Relaxed structures from a DFT study of an O vacancy near the interface of amorphous Al2O3 on amorphous In3GaZn2O8

They can include metastable forms and reference structures, such as a clean host or a free molecule. Learned potentials proposed many of the starting structures, and made any amorphous part.

A periodic cell (Al104Ga20In60O315Zn40, charge +2), relaxed in HSE06:
539
Lattice="11 11 0 -11 11 0 0 0 26.1985" pbc="T T T"
O 0.344 10.065 0.219
O 0.334 21.053 0.208
O -3.46 9.47 0.261
O 7.542 9.466 0.254
In -2.747 3.522 0.408
In -2.745 14.527 0.395
O -5.457 7.176 0.624
O 5.533 7.176 0.61
In 2.581 3.744 0.653
In 2.585 14.742 0.652
Zn -4.071 11.236 0.793
Zn 6.932 11.224 0.817
Zn -7.393 11.329 0.77
Zn 3.611 11.336 0.775
O -1.753 16.176 1.019
Ga -5.261 16.294 1.04
O -1.735 5.149 1.077
Ga -5.252 5.291 1.051
In 3.469 7.464 1.103
In -1.608 9.102 1.081
O -5.011 14.201 1.148
O 5.995 14.198 1.149
In 3.479 18.459 1.105
O 1.326 18.704 1.145
In -1.613 20.091 1.08
O 1.315 7.701 1.163
O 3.867 5.217 1.413
In 0.124 5.989 1.447
O 3.874 16.213 1.419
In 0.109 17.005 1.416
Zn 0.054 2.437 1.623
Zn 0.074 13.405 1.614
O -1.814 2.276 1.749
O -1.799 13.261 1.705
O -7.728 9.669 1.76
O 3.278 9.667 1.756
O -7.697 13.037 1.917
O 3.307 13.029 1.928
Zn -9.669 9.693 1.95
Zn 1.34 9.725 1.956
O 1.055 3.985 2.304
O 1.058 14.972 2.276
O -1.523 7.495 2.407
O 5.864 11.136 2.448
O -5.139 11.152 2.424
O -1.544 18.489 2.406
O -2.126 10.512 2.579
O 8.854 10.501 2.582
O -10.144 11.788 2.555
O 0.872 11.789 2.592
Zn -2.516 5.744 2.747
Zn -2.538 16.732 2.708
O -4.448 5.647 2.755
In -5.655 13.144 2.784
In 5.368 13.134 2.787
O -4.478 16.659 2.754
O -7.045 7.241 3.165
O 3.919 7.246 3.161
Zn 4.107 5.187 3.404
Zn 4.091 16.128 3.41
Ga -0.667 11.091 3.523
Ga 10.328 11.09 3.493
Ga -8.668 12.523 3.452
Ga 2.362 12.531 3.487
Zn -2.108 13.723 3.527
Zn -2.114 2.718 3.578
In -6.742 9.45 3.591
O 0.252 9.435 3.638
In 4.266 9.445 3.586
O 0.576 17.499 3.615
O 0.242 20.437 3.631
O 0.552 6.474 3.684
O -3.836 12.992 3.931
O 7.169 12.97 3.976
O -1.558 15.508 4.013
O -1.51 4.494 4.117
Ga -0.8 7.743 4.109
In -3.742 10.707 4.11
Ga -0.804 18.725 4.109
O -4.857 8.939 4.167
O 6.138 8.937 4.196
In 7.26 10.704 4.165
O -6.307 14.519 4.222
O 4.71 14.483 4.207
Zn 2.319 7.087 4.303
O 3.524 11.334 4.312
O -7.465 11.371 4.288
In 0.644 15.429 4.312
Zn 2.335 18.088 4.287
In 0.653 4.404 4.376
In -4.647 6.902 4.531
O -0.958 1.466 4.63
In 6.421 6.909 4.562
O -0.956 12.495 4.63
O 2.656 16.256 4.836
O 1.754 2.547 4.872
O 2.622 5.25 4.856
O 1.765 13.57 4.891
O -2.502 7.121 4.971
O -2.476 18.132 5.003
O -8.045 8.691 5.214
O 2.96 8.675 5.23
Zn 1.202 9.466 5.365
Zn 1.175 20.428 5.374
O -2.172 10.186 5.545
O 8.802 10.165 5.615
In -4.625 13.88 5.622
O -4.213 4.976 5.674
In 6.312 13.851 5.656
O -4.148 15.987 5.668
O -0.198 8.114 5.895
O -0.187 19.078 5.888
Zn -6.67 11.529 6.043
O -4.644 11.48 5.951
O 6.344 11.5 6.019
In -2.046 16.023 6.036
In 3.264 3.779 6.07
In -2.14 5.054 6.058
Zn 4.316 11.488 6.076
In 3.126 14.858 6.198
O -5.815 7.004 6.275
O 5.193 6.963 6.272
O 0.086 15.808 6.302
Zn 1.266 1.446 6.538
O 0.085 4.788 6.538
In 9.163 12.038 6.497
In -1.86 12.055 6.478
Zn 1.16 12.575 6.514
O 4.509 13.373 6.638
O -6.353 13.379 6.679
O -2.836 2.97 6.77
In -2.201 8.444 6.761
O 1.3 10.648 6.826
O -2.827 13.973 6.766
In -2.141 19.408 6.841
O -9.735 10.558 6.873
Zn 0.381 17.545 7.047
Zn 0.327 6.65 7.103
In -7.138 8.274 7.14
In 3.895 8.251 7.128
Zn -5.211 5.493 7.292
Zn -5.127 16.482 7.295
O -0.301 1.774 7.595
O 2.208 2.802 7.591
O -1.712 6.496 7.603
O -6.72 10.324 7.615
O 4.327 10.269 7.65
O -1.648 17.436 7.636
O -0.359 12.758 7.652
O 2.108 13.83 7.738
O 1.783 7.807 7.848
O 1.787 18.699 7.828
O 7.171 8.75 8.019
O -3.816 8.809 8.006
In -4.623 10.78 7.961
In 6.452 10.774 8.038
O 4.178 4.742 8.065
O 4.128 15.719 8.072
Ga 0.972 9.52 8.196
Ga 0.953 20.429 8.252
In 0.246 3.567 8.357
O -2.716 11.576 8.356
O 8.368 11.566 8.416
In 3.996 13.558 8.719
O -0.803 9.29 8.779
In -7 13.628 8.769
O -0.815 20.189 8.832
O -4.236 4.851 8.897
O 5.944 12.722 8.942
In -3.255 13.813 8.853
In 7.767 13.795 8.873
O -4.159 15.86 8.912
O -5.056 12.748 8.983
In 0.401 14.024 9.075
Zn -2.474 5.681 9.209
O -6.589 8.049 9.223
Zn -2.344 16.619 9.243
O 4.315 7.969 9.268
O -1.553 3.978 9.53
O -1.547 14.841 9.672
Zn 2.323 7.607 9.819
O -9.164 9.494 9.839
O 1.832 9.703 9.83
Zn 2.226 18.501 9.815
In -4.5 8.191 9.875
In 6.572 8.18 9.932
In -7.209 10.147 9.886
In 3.959 10.145 9.872
O 1.518 3.805 9.954
In 4.801 5.341 9.971
In -1.568 11.098 9.996
O 3.259 12.109 10.034
In 4.799 16.239 10.031
In 9.398 11.137 10.148
O -7.691 12.153 10.095
O -5.044 10.229 10.184
O 6.036 10.173 10.212
Ga -0.903 8.137 10.283
O 0.479 6.974 10.377
O -2.535 7.271 10.378
O 1.813 14.762 10.395
O -2.513 18.205 10.428
Ga -0.856 19.082 10.372
Zn 1.548 1.831 10.536
O -0.109 12.423 10.474
O 0.472 17.88 10.637
O -0.282 1.538 10.685
Zn 1.523 11.463 10.723
O 4.611 14.295 10.718
O -6.496 14.474 10.719
Zn -4.754 12.097 10.814
O -2.903 12.593 10.855
O 7.985 12.786 10.854
Zn 6.007 12.777 10.975
O 3.201 17.343 11.044
O 3.097 6.243 11.136
O -4.991 6.52 11.142
O 5.953 6.545 11.17
In 1.236 5.276 11.311
O -1.084 9.552 11.504
Ga 2.978 13.787 11.574
O -1.223 20.519 11.552
In -1.557 2.991 11.731
In -1.659 13.941 11.761
In 1.433 16.336 11.838
O 3.679 9.51 12.014
Zn -3.13 6.382 12.118
O -7.276 9.579 12.059
Ga -7.079 13.477 12.098
Zn -3.155 17.406 12.145
In -6.506 7.484 12.283
In 4.427 7.475 12.34
O 2.077 12.343 12.372
O -8.801 13.026 12.404
O -0.068 4.262 12.462
O -2.936 4.514 12.544
O -0.153 15.052 12.455
O -5.663 12.258 12.588
O -3.033 15.522 12.568
O -4.78 8.582 12.719
O 6.177 8.564 12.717
O 5.35 12.242 12.7
Zn 5.51 10.362 12.761
O 2.903 15.121 12.843
Zn -5.596 10.309 12.909
Ga -1.048 8.935 13.272
Ga -1.119 19.957 13.318
O -1.038 12.544 13.42
O -0.824 1.707 13.469
O -2.313 7.592 13.451
In -8.575 9.364 13.641
O -2.347 18.562 13.559
Ga 0.99 1.526 13.666
O 0.642 8.247 13.674
In 2.433 9.45 13.669
Ga 0.816 12.452 13.666
O -6.536 14.434 13.675
O 0.586 19.385 13.767
O 0.965 16.7 14.01
O 3.424 18.495 13.998
O 3.356 7.53 14.053
Al -3.423 4.204 14.213
Al 0.075 4.206 14.204
Ga 5.92 13.06 14.22
Ga -5.276 13.163 14.234
O 5.722 14.906 14.171
Al 0.039 15.258 14.172
O 1.34 5.449 14.338
Al -3.082 15.303 14.282
Zn 3.893 15.507 14.343
O -9.521 10.998 14.504
O 7.719 13.424 14.511
O -3.536 13.624 14.541
Zn 3.09 4.384 14.567
In 7.07 8.533 14.581
In -3.836 8.55 14.572
O 1.268 10.914 14.575
O -4.659 10.534 14.656
O 6.365 10.476 14.685
O 1.157 2.953 14.83
O -1.564 9.926 14.784
O 9.42 9.97 14.831
O 0.972 13.906 14.769
O -1.458 4.531 14.975
Al 0.867 7.034 14.961
O -1.485 15.646 15.017
Al 0.771 18.09 14.978
In -1.933 12.115 15.236
In 9.178 12.138 15.245
O -3.674 5.675 15.317
O -3.788 16.615 15.306
O -7.922 9.366 15.697
O 3.082 9.419 15.719
O -0.748 7.225 15.78
O 3.976 5.774 15.933
Al -1.989 5.946 15.915
Al -7.328 7.623 15.854
O -5.338 7.687 15.915
Al 3.628 7.658 15.901
O 5.605 7.66 15.936
O -5.83 12.612 15.937
O 5.275 12.59 15.943
O 4.091 16.765 15.898
O -0.744 18.289 15.886
Al -2.109 17.149 16.001
O 1.96 17.881 16.227
Al -1.188 8.933 16.252
Al -9.123 10.541 16.255
Al 1.817 10.525 16.283
Al -4.896 11.106 16.289
Al 6.174 11.082 16.305
O 3.025 14.532 16.313
Al -1.214 19.984 16.298
Al 5.702 5.84 16.382
Al -5.181 5.85 16.364
O 1.908 7.006 16.357
O 2.959 3.588 16.484
Al 1.229 13.668 16.539
O 8.106 8.287 16.575
O -2.886 8.493 16.589
O -0.573 2.123 16.702
Al 1.249 2.681 16.658
O -0.657 13.125 16.654
Al 2.414 16.197 16.707
Al 2.305 5.293 16.823
O 7.87 11.382 16.81
O -3.219 11.476 16.768
O 0.29 9.709 16.944
O -8.916 12.149 16.893
O 2.026 12.146 16.883
O 0.313 20.762 16.905
Al -6.504 13.885 17.035
Al 4.557 13.881 16.973
O 0.65 15.342 17.049
O 0.623 4.381 17.126
O -5.274 15.166 17.17
O 5.767 15.185 17.211
O 5.526 9.839 17.379
O -5.496 9.857 17.366
Al -1.218 14.632 17.418
Al -1.198 3.612 17.454
O -2.104 5.169 17.502
Al 6.523 8.245 17.486
Al -4.433 8.284 17.465
O -2.138 16.196 17.495
O -2.965 13.923 17.849
O -4.353 6.426 17.939
O -7.123 7.756 17.857
O 3.883 7.781 17.904
O 8.07 13.892 17.856
O -4.415 17.388 17.95
Al -3.714 4.469 18.109
Al -3.752 15.489 18.096
O -8.386 10.257 18.204
O 2.598 10.274 18.217
Al -6.889 9.406 18.344
Al 4.109 9.443 18.354
Al 7.926 12.236 18.361
Al -3.097 12.268 18.359
O -6.801 13.029 18.505
O 4.206 13.04 18.459
O 2.556 16.321 18.459
O 2.523 5.367 18.552
Al 0.827 9.64 18.69
Al -8.469 12.118 18.747
Al 2.536 12.147 18.72
Al 0.848 20.64 18.651
O 1.42 2.599 18.78
O 1.417 13.599 18.788
Al 2.713 17.986 18.942
Al 2.718 7.032 19.009
Al 1.105 15.404 19.084
O 1.325 19.02 19.14
O -0.795 3.524 19.24
Al 1.079 4.415 19.15
O 1.326 8.043 19.223
O 6.814 8.546 19.231
O -4.19 8.571 19.223
O -4.538 11.63 19.166
O 6.467 11.624 19.159
O -0.808 14.525 19.194
O -0.842 20.123 19.244
O -0.85 9.125 19.297
O -1.672 11.912 19.35
O 9.346 11.899 19.369
O 0.026 16.78 19.44
O 0.009 5.795 19.499
O -10.183 11.235 19.543
Al -0.117 12.882 19.545
Al -0.113 1.873 19.556
O 0.789 11.239 19.561
Al -3.802 6.84 19.681
Al -3.804 17.817 19.7
O -3.501 4.782 19.863
O -3.521 15.79 19.857
Al -0.338 18.466 19.896
Al -1.589 5.085 20.006
Al -0.356 7.482 19.952
Al -5.93 12.563 20.007
Al 5.074 12.575 19.974
Al -1.577 16.075 19.966
O -2.086 17.843 20.018
O -2.101 6.854 20.063
O -6.475 9.393 20.134
O 4.53 9.407 20.145
Al -4.63 10.018 20.288
Al 6.37 10.015 20.291
Al -1.527 10.393 20.269
Al 9.48 10.366 20.259
O -7.67 11.9 20.434
O 3.348 11.917 20.406
O 3.43 6.825 20.599
O 3.413 17.819 20.55
O 1.819 4.335 20.933
O -5.087 6.424 20.858
O 5.921 6.426 20.891
O 1.824 15.344 20.901
O -5.091 13.866 20.985
O 5.906 13.878 20.967
O -3.04 10.248 21.062
O 7.969 10.228 21.055
O 0.455 1.918 21.277
Al -6.187 7.798 21.293
Al 4.82 7.803 21.333
O 0.44 12.936 21.274
Al -4.883 15.668 21.341
Al 6.119 15.678 21.328
O -5.44 11.396 21.393
O 5.573 11.411 21.387
O -8.93 9.831 21.547
Al -7.215 10.494 21.495
Al 3.784 10.522 21.487
Al -10.036 11.205 21.463
Al 0.944 11.223 21.478
O 2.068 9.861 21.56
O -1.18 15.666 21.635
Al 2.928 16.53 21.642
O 0.14 18.453 21.611
O -1.183 4.666 21.67
Al 2.926 5.527 21.67
O 0.125 7.467 21.664
O -0.604 10.449 21.747
O 10.416 10.423 21.726
O -4.844 8.823 21.947
O 6.159 8.835 21.964
Al 1.354 3.117 22.118
Al 1.362 14.13 22.094
O 4.342 4.594 22.226
O 4.345 15.609 22.214
Al -4.495 12.706 22.321
Al 6.494 12.728 22.304
Al 1.683 8.191 22.408
Al 1.685 19.171 22.387
Al 0.091 16.784 22.522
Al 0.09 5.787 22.555
O -7.384 8.292 22.585
O 3.606 8.318 22.605
Al -3.464 9.607 22.648
Al 7.548 9.61 22.652
O -2.84 13.319 22.706
O 8.153 13.319 22.708
O -3.841 4.881 22.84
O 1.866 6.334 22.823
O -3.835 15.876 22.842
O 1.867 17.328 22.803
Al -2.203 4.12 23.008
O -8.26 13.429 23.031
O 2.748 13.45 23.019
Al -2.188 15.134 22.993
O -7.037 10.93 23.298
O 3.975 10.956 23.29
O 0.615 15.073 23.334
O 0.619 4.067 23.356
Al -0.581 10.012 23.435
O -9.998 11.42 23.432
O 1.007 11.454 23.435
Al -0.559 21.013 23.425
O -2.052 8.921 23.468
Al -6.874 14.409 23.526
Al 4.132 14.429 23.523
O -2.038 19.922 23.464
O -3.993 11.103 23.561
O 7.024 11.106 23.572
O -5.432 13.396 23.698
O 5.573 13.41 23.695
O -1.208 5.908 23.793
O -1.218 16.909 23.756
O 0.722 8.839 23.877
Al -8.37 11.866 23.887
Al 2.641 11.888 23.883
O 0.722 19.81 23.859
O -6.027 6.446 24.103
O 4.98 6.466 24.076
Al -4.478 5.778 24.249
Al -6.888 7.915 24.218
Al 4.106 7.925 24.229
Al -4.479 16.781 24.241
Al -5.605 10.813 24.342
Al 5.399 10.819 24.343
Al -2.453 12.534 24.269
Al 8.513 12.498 24.264
Al -1.79 7.405 24.421
Al -1.785 18.401 24.412
O -1.677 3.375 24.625
O -1.18 11.332 24.571
O 9.817 11.329 24.561
O -1.662 14.372 24.612
O -3.482 7.135 24.845
O -5.645 9.11 24.814
O 5.349 9.119 24.821
O -3.48 18.137 24.838
Al 0.056 3.833 24.982
Al 0.074 14.831 24.969
O -7.002 14.392 25.308
O 4.001 14.392 25.308
Al 0.511 0.593 25.367
O 2.78 8.048 25.365
Al 0.528 11.593 25.353
O 2.79 19.052 25.357
O -4.408 4.635 25.6
Al 0.98 8.411 25.637
O -8.671 11.609 25.561
O 2.344 11.606 25.554
Al -5.329 13.584 25.596
Al 5.674 13.581 25.599
O -4.421 15.635 25.59
Al 0.988 19.403 25.622
O -3.553 12.801 25.65
O 7.449 12.791 25.665
O -0.778 7.796 25.799
Al -4.49 8.222 25.827
Al 6.508 8.222 25.82
O -5.825 11.763 25.83
O 5.18 11.765 25.833
O -0.771 18.776 25.796
O 0.43 2.311 25.868
O 0.453 13.313 25.856
O 1.011 4.917 25.995
O 1.018 15.924 25.981
